Relaxed point defects in Li2Ge2O5 (Ccc2)

Each is one defect in a periodic cell, named by the atoms that it adds and removes. Nearby atoms may have rearranged, and its site needn't be the most stable one. Unless it was free, the lattice is the bulk crystal's, which may come from another functional.

F in place of one O atom (FGe16Li16O39, charge -1), loosely relaxed in r2SCAN+rVV10:
72
Lattice="2.9547 7.636 -4.9334 -2.9547 -7.636 -4.9334 -11.8187 0 0" pbc="T T T"
O 0.636 2.182 -8.158
O -12.391 -2.168 -8.148
O -6.652 -1.878 -8.134
O -5.182 1.876 -8.129
O -9.859 -0.807 -7.961
O -1.961 0.822 -7.988
O -8.028 1.23 -7.974
O -3.838 -1.237 -7.935
Ge -5.064 -2.314 -7.385
Ge -10.753 -2.175 -7.432
Li -1.995 -1.003 -7.42
Li -8.033 -0.66 -7.397
Li -3.791 0.673 -7.406
Ge -1.017 2.147 -7.422
Ge -6.79 2.286 -7.419
Li -9.847 1.079 -7.246
O -9.506 -5.593 -5.667
O -11.045 -2.175 -5.657
O -6.551 2.02 -5.665
O -0.7 2.04 -5.699
O -7.998 5.589 -5.686
O -2.33 5.591 -5.669
O -12.806 -6.549 -5.624
O -3.759 -5.619 -5.594
O -5.264 -2.004 -5.629
O -1.621 -3.77 -5.507
O -7.966 -1.007 -5.525
O -1.911 -1.007 -5.497
F -9.801 0.89 -5.477
O -3.821 0.983 -5.516
O 1.075 6.507 -5.518
O -5.013 6.715 -5.519
O -7.335 -3.873 -5.365
O -9.952 3.589 -5.384
O -4.487 3.848 -5.383
Li -10.995 -6.68 -4.959
Ge -13.9 -5.388 -4.99
Ge -0.887 -2.273 -4.965
Li -9.778 -0.813 -4.975
Li -8.078 0.953 -4.952
Ge -9.636 5.278 -5.006
Li -4.987 -6.953 -4.93
Ge -7.85 -5.498 -4.945
Ge -6.912 -2.222 -4.931
Li -3.772 -0.894 -4.939
Li -1.956 0.802 -4.924
Ge -4.898 2.194 -4.947
Ge -3.975 5.473 -4.945
Li -0.786 6.582 -4.921
Li -6.824 6.935 -4.947
Ge 0.103 3.452 -4.734
O -12.41 -2.244 -3.193
O -6.669 -1.952 -3.177
O -5.162 1.913 -3.198
O 0.451 2.346 -3.213
O -9.85 -0.829 -3.1
O -7.971 1.196 -3.06
O -4.812 -3.995 -2.971
O -9.877 -3.657 -2.959
O -3.84 -1.217 -3.039
O -2.014 0.805 -3.007
O -6.935 3.988 -2.946
Li -9.893 1.112 -2.734
O -2.138 3.581 -2.724
Ge -5.041 -2.32 -2.49
Ge -10.73 -2.176 -2.521
Li -2.015 -1.011 -2.471
Li -8.037 -0.656 -2.483
Li -3.827 0.656 -2.467
Ge -6.78 2.291 -2.497
Ge -1.118 2.15 -2.42
O -3.871 0.872 -0.564
